Relaxed crystal structures

Nb25S48 (Cm), relaxed in r2SCAN:
{"group": "Cm", "cell": {"a": 14.701, "b": 20.145, "c": 11.63, "beta": 121.86}, "sites": [["Nb", "2a", 0, 0, 0], ["Nb", "2a", 0.0023, 0, 0.5047], ["Nb", "2a", 0.2662, 0, 0.6812], ["Nb", "2a", 0.4819, 0, 0.99], ["Nb", "2a", 0.4909, 0, 0.4941], ["Nb", "4b", -0.0084, 0.4164, 0.2432], ["Nb", "4b", -0.0003, 0.0808, 0.2533], ["Nb", "4b", 0, 0.0844, 0.7485], ["Nb", "4b", -0.0008, 0.1655, 0.5062], ["Nb", "4b", -0.0053, 0.251, 0.7506], ["Nb", "4b", 0.4828, 0.0831, 0.7427], ["Nb", "4b", 0.4932, 0.1665, 0.4993], ["Nb", "4b", 0.4912, 0.1667, 0.9974], ["Nb", "4b", 0.4965, 0.2511, 0.2507], ["Nb", "4b", 0.4974, 0.3333, 1.0003], ["S", "2a", 0.1246, 0, 0.2493], ["S", "2a", 0.1291, 0, 0.7548], ["S", "2a", 0.3596, 0, 0.5646], ["S", "2a", 0.3641, 0, 0.0824], ["S", "2a", 0.6076, 0, 0.7434], ["S", "2a", 0.6126, 0, 0.2407], ["S", "2a", 0.8751, 0, 0.0833], ["S", "2a", 0.878, 0, 0.5872], ["S", "4b", 0.1086, 0.4187, 0.9907], ["S", "4b", 0.1189, 0.252, 0.9999], ["S", "4b", 0.1138, 0.3366, 0.7474], ["S", "4b", 0.1197, 0.2511, 0.5006], ["S", "4b", 0.1225, 0.0843, 0.9998], ["S", "4b", 0.1159, 0.4174, 0.4949], ["S", "4b", 0.1213, 0.1664, 0.2501], ["S", "4b", 0.1227, 0.17, 0.7538], ["S", "4b", 0.1177, 0.3336, 0.2462], ["S", "4b", 0.129, 0.0831, 0.5064], ["S", "4b", 0.3584, 0.0896, 0.8316], ["S", "4b", 0.3659, 0.1687, 0.5785], ["S", "4b", 0.3738, 0.3358, 0.0856], ["S", "4b", 0.3736, 0.3336, 0.5855], ["S", "4b", 0.3686, 0.0846, 0.329], ["S", "4b", 0.3691, 0.1696, 0.0844], ["S", "4b", 0.3702, 0.2524, 0.8337], ["S", "4b", 0.3749, 0.4172, 0.8335], ["S", "4b", 0.3728, 0.2522, 0.3355], ["S", "4b", 0.3784, 0.4174, 0.3383]]}
